Relaxed point defects in HgCd4S5 (R3m)

Each is one defect in a periodic cell, named by the atoms that it adds and removes. Nearby atoms may have rearranged, and its site needn't be the most stable one. Unless it was free, the lattice is the bulk crystal's, which may come from another functional.

Cd in place of one S atom (Cd29Hg7S34, charge -1, atomic moments summing to 0.6 μB), relaxed in r2SCAN+rVV10:
70
Lattice="-8.2884 -7.1779 0 2.0721 -10.7669 0 0 -2.3926 16.8995" pbc="T T T"
Hg -6.552 -11.112 0.01
Cd -6.071 -13.589 1.165
S -6.203 -17.945 2.514
S -2.051 -10.76 2.497
S -4.102 -7.215 2.529
S -2.059 -3.609 2.499
S 0.135 -7.184 2.586
S -4.226 -14.363 2.718
S -6.212 -10.756 2.694
Cd 0.015 -11.981 3.303
Cd -1.998 -8.382 3.313
Cd -4.12 -4.817 3.275
Cd -6.204 -8.329 3.384
Cd -0.035 -4.803 3.45
Cd -4.077 -11.921 3.462
Cd -6.239 -15.701 3.655
S 0.001 -11.955 5.872
S -6.201 -8.356 5.937
S -2.068 -8.362 5.884
S -4.132 -4.785 5.858
S -4.123 -11.942 6.002
S -0.019 -4.777 5.984
S -6.229 -15.581 6.148
Cd -2.04 -13.18 6.743
Cd 0.001 -2.364 6.737
Cd -4.076 -16.752 6.796
Cd -6.217 -13.129 6.785
Cd -0.071 -9.607 6.814
Cd -4.127 -9.538 6.783
Cd -2.094 -5.989 6.773
S -4.117 -16.752 9.319
S -2.04 -13.161 9.279
S -6.22 -13.143 9.322
S -4.132 -9.567 9.323
S -0.036 -9.58 9.343
S -2.075 -5.983 9.31
S 0.016 -2.413 9.265
Cd -6.214 -17.963 10.072
Cd -4.127 -14.341 10.098
Cd -6.207 -10.754 10.174
Cd -2.09 -10.798 10.202
Cd -4.131 -7.183 10.188
Cd 0.003 -7.174 10.158
Cd -2.049 -3.587 10.151
S -6.203 -18.057 12.579
S -4.136 -14.368 12.61
S -6.207 -10.787 12.699
S -2.092 -10.81 12.727
S -4.157 -7.161 12.704
S 0 -7.206 12.689
S -2.025 -3.57 12.675
Cd -6.184 -15.66 13.472
Cd -2.027 -15.512 13.528
Cd -4.164 -12.02 13.579
Cd 0.023 -11.963 13.604
Cd -6.211 -8.409 13.602
Cd -2.121 -8.397 13.564
Cd 0.016 -4.811 13.574
Hg -4.562 -16.363 15.658
Hg 0.42 -8.709 15.861
S -2.042 -15.388 16.054
S -4.316 -12.278 16.094
S 0.094 -11.571 16.105
S -2.187 -8.541 16.1
S -6.13 -8.29 16.125
S -0.099 -4.741 16.099
Hg -6.207 -20.22 16.746
Hg -1.896 -12.951 16.764
Hg -4.326 -9.881 16.834
Hg -2.256 -6.127 16.77

One interstitial Cd atom (Cd65Hg16S80, charge +2), relaxed in r2SCAN+rVV10:
161
Lattice="-16.5768 0 0 -8.2884 -14.3559 0 -8.2884 4.7853 16.8995" pbc="T T T"
Hg -18.637 -10.806 0.047
Hg -22.76 -10.765 0.064
Hg -14.563 -10.733 0.056
Hg -10.356 -10.477 0.112
Hg -20.711 -7.289 0.059
Hg -16.566 -7.228 0.071
Hg -6.477 -3.77 0.126
Hg -14.282 -3.734 0.115
Hg -12.341 0.004 0.057
Hg -8.304 -0.034 0.062
Hg -24.533 -14.298 0.183
Hg -12.622 -14.079 0.208
Hg -18.811 -3.901 0.175
S -12.428 -7.191 2.542
S -8.273 -7.191 2.543
S -10.347 -3.593 2.543
S -22.776 -10.783 2.583
S -18.639 -10.779 2.578
S -14.498 -10.782 2.582
S -10.354 -10.781 2.596
S -20.707 -7.191 2.581
S -16.571 -7.2 2.588
S -18.643 -3.61 2.629
S -14.5 -3.592 2.599
S -6.199 -3.598 2.602
S -16.565 -0.012 2.633
S -12.423 -0.004 2.577
S -8.285 0.002 2.585
S -4.131 -0.006 2.651
Cd -24.847 -11.953 3.429
Cd -20.701 -11.972 3.433
Cd -16.573 -11.964 3.434
Cd -22.792 -8.382 3.409
Cd -18.646 -8.399 3.431
Cd -14.484 -8.387 3.415
Cd -10.351 -8.366 3.398
Cd -16.556 -4.822 3.426
Cd -12.404 -4.806 3.391
Cd -8.293 -4.807 3.401
Cd -18.636 -1.219 3.438
Cd -14.472 -1.203 3.444
Cd -10.355 -1.215 3.413
Cd -6.239 -1.203 3.428
Cd -12.435 -11.948 3.455
Cd -20.723 -4.82 3.451
S -24.864 -11.971 5.949
S -22.781 -8.389 5.936
S -14.505 -8.39 5.941
S -10.354 -8.379 5.92
S -16.566 -4.794 5.945
S -12.423 -4.797 5.914
S -8.284 -4.794 5.922
S -10.351 -1.197 5.939
S -6.205 -1.212 5.947
S -20.713 -11.973 5.956
S -16.571 -11.976 5.957
S -12.423 -11.969 5.968
S -18.641 -8.39 5.955
S -20.718 -4.799 5.963
S -18.639 -1.211 5.956
S -14.493 -1.211 5.958
Cd -24.865 -9.573 6.764
Cd -20.717 -9.58 6.792
Cd -16.571 -9.586 6.798
Cd -12.422 -9.566 6.772
Cd -22.802 -5.997 6.768
Cd -18.637 -5.994 6.774
Cd -14.488 -5.993 6.76
Cd -10.355 -5.989 6.756
Cd -20.714 -2.406 6.792
Cd -16.565 -2.408 6.791
Cd -12.415 -2.414 6.765
Cd -8.285 -2.407 6.765
Cd -18.641 1.182 6.789
Cd -14.503 1.187 6.772
Cd -10.355 1.186 6.798
Cd -6.209 1.179 6.777
S -24.864 -9.575 9.291
S -20.714 -9.581 9.331
S -16.575 -9.586 9.336
S -12.421 -9.575 9.297
S -22.793 -5.99 9.294
S -18.639 -5.984 9.302
S -14.489 -5.991 9.286
S -10.35 -5.991 9.281
S -20.712 -2.405 9.316
S -16.564 -2.407 9.316
S -12.419 -2.409 9.292
S -8.283 -2.408 9.292
S -18.64 1.183 9.315
S -14.507 1.183 9.301
S -10.354 1.193 9.335
S -6.202 1.178 9.304
Cd -26.93 -10.777 10.122
Cd -22.804 -10.783 10.109
Cd -18.649 -10.775 10.136
Cd -14.484 -10.786 10.108
Cd -24.865 -7.185 10.12
Cd -20.717 -7.171 10.107
Cd -16.563 -7.174 10.106
Cd -12.417 -7.182 10.117
Cd -22.79 -3.601 10.125
Cd -18.639 -3.596 10.139
Cd -14.488 -3.605 10.125
Cd -10.352 -3.608 10.12
Cd -20.709 -0.015 10.139
Cd -16.574 -0.017 10.139
Cd -12.44 -0.02 10.106
Cd -8.272 -0.021 10.112
S -22.809 -10.772 12.647
S -28.992 -7.186 12.647
S -20.728 -7.168 12.645
S -16.545 -7.172 12.644
S -24.852 -0.029 12.648
S -12.429 -0.04 12.645
S -22.761 3.58 12.644
S -24.859 -7.186 12.652
S -26.925 -3.611 12.65
S -22.789 -3.604 12.66
S -18.635 -3.601 12.676
S -14.484 -3.608 12.66
S -20.707 -0.017 12.676
S -16.568 -0.015 12.675
S -18.639 3.581 12.659
S -10.356 3.578 12.778
Cd -22.784 -8.384 13.449
Cd -14.489 -8.389 13.442
Cd -10.35 -1.216 13.447
Cd -26.928 -8.383 13.463
Cd -18.637 -8.231 13.496
Cd -24.857 -4.801 13.478
Cd -20.715 -4.782 13.479
Cd -16.558 -4.785 13.479
Cd -12.415 -4.802 13.479
Cd -22.78 -1.217 13.468
Cd -18.638 -1.211 13.504
Cd -14.505 -1.224 13.476
Cd -12.562 2.294 13.509
Cd -8.153 2.313 13.51
Cd -20.699 2.375 13.472
Cd -16.581 2.376 13.479
Cd -10.37 3.587 15.435
S -26.893 -8.383 16.006
S -30.973 -8.347 15.977
S -22.862 -8.333 15.981
S -28.985 -4.836 16.013
S -24.885 -4.791 16.014
S -20.754 -4.808 16.017
S -16.531 -4.805 16.017
S -26.933 -1.303 15.983
S -22.819 -1.222 16.009
S -18.64 -1.217 16.037
S -14.448 -1.24 16.016
S -20.724 2.419 16.011
S -16.586 2.393 16.016
S -18.602 -8.331 16.095
S -24.848 2.342 16.095
S -12.495 2.4 16.101
Hg -20.737 -2.405 16.892
Hg -16.555 -2.4 16.894
Hg -18.677 1.18 16.895
